Relaxed structures: Si0.1875Ge0.8125/Si0.71875Ge0.28125 on Si0.5Ge0.5(001)

Each layer is strained to the substrate's lattice, and an alloy is one quasirandom cell.

A superlattice of the two layers (Ge50Si46), relaxed in r2SCAN:
96
Lattice="7.8362 0 0 0 7.8362 0 0 0 33.2874" pbc="T T T"
Ge 3.941 0.006 0.716
Ge 7.812 0.004 0.697
Ge 0.002 3.912 0.675
Ge 3.914 3.909 0.683
Ge 1.949 0.034 2.135
Ge 1.952 3.882 2.124
Ge 5.883 3.944 2.116
Si 5.885 7.811 2.118
Ge 5.888 1.933 3.497
Si 1.946 1.964 3.54
Ge 1.947 5.87 3.525
Si 5.888 5.902 3.496
Ge 3.901 1.961 4.902
Ge 3.952 5.876 4.897
Ge 7.799 5.876 4.948
Ge 0.014 1.961 4.954
Ge 3.919 -0.001 6.327
Ge 3.95 3.919 6.346
Si 7.806 3.919 6.347
Si 7.834 7.835 6.329
Ge 5.905 0.004 7.73
Ge 1.931 3.922 7.732
Si 5.904 3.915 7.731
Ge 1.93 7.832 7.729
Ge 5.886 1.986 9.14
Ge 5.887 5.85 9.14
Ge 1.951 1.954 9.172
Ge 1.951 5.882 9.171
Ge 3.933 1.959 10.587
Ge 7.822 1.957 10.603
Ge 3.925 5.876 10.585
Ge 7.831 5.879 10.601
Ge 3.92 3.919 12.023
Ge 7.835 3.919 12.025
Ge 3.954 7.834 12.035
Ge 7.802 7.834 12.047
Ge 1.962 0.024 13.449
Ge 1.956 3.894 13.457
Ge 5.881 3.946 13.461
Si 5.875 7.81 13.462
Ge 5.881 1.933 14.84
Si 5.881 5.903 14.843
Si 1.956 1.958 14.851
Ge 1.956 5.878 14.865
Ge 3.891 1.978 16.245
Ge 0.028 1.951 16.265
Ge 3.952 5.86 16.257
Ge 7.803 5.887 16.278
Si 3.924 3.914 17.648
Si 7.831 3.913 17.645
Si 0.005 0.007 17.673
Ge 3.913 0.007 17.677
Si 5.904 0.033 19.016
Si 1.957 3.922 18.975
Si 5.88 3.885 18.981
Si 1.932 7.833 19.04
Si 1.955 1.981 20.342
Si 1.953 5.855 20.348
Si 5.882 1.967 20.367
Ge 5.885 5.87 20.351
Si 0.01 1.992 21.696
Si 3.909 1.987 21.688
Si 0.03 5.846 21.715
Si 3.889 5.849 21.697
Ge 0.042 0.004 23.061
Si 3.93 3.921 23.052
Si 7.826 3.916 23.063
Ge 3.877 7.833 23.05
Ge 1.961 3.92 24.444
Si 5.877 3.924 24.393
Ge 5.873 7.831 24.443
Si 1.965 7.835 24.494
Si 1.981 1.948 25.816
Ge 5.854 2.001 25.816
Ge 5.881 5.836 25.841
Si 1.957 5.889 25.841
Ge 0.032 1.966 27.209
Si 3.887 1.991 27.185
Si 3.891 5.846 27.191
Si 0.028 5.869 27.215
Ge 3.91 0.003 28.539
Si 0.02 3.939 28.58
Si 3.896 3.916 28.554
Si 0.006 7.814 28.564
Si 5.895 0.016 29.893
Si 1.963 3.919 29.933
Si 5.872 3.9 29.872
Si 1.939 7.834 29.924
Si 5.879 1.961 31.232
Si 1.956 1.951 31.266
Si 1.962 5.884 31.266
Ge 5.872 5.873 31.256
Si 3.93 1.949 32.585
Si 7.824 1.956 32.584
Si 0.024 5.878 32.609
Si 3.892 5.884 32.621
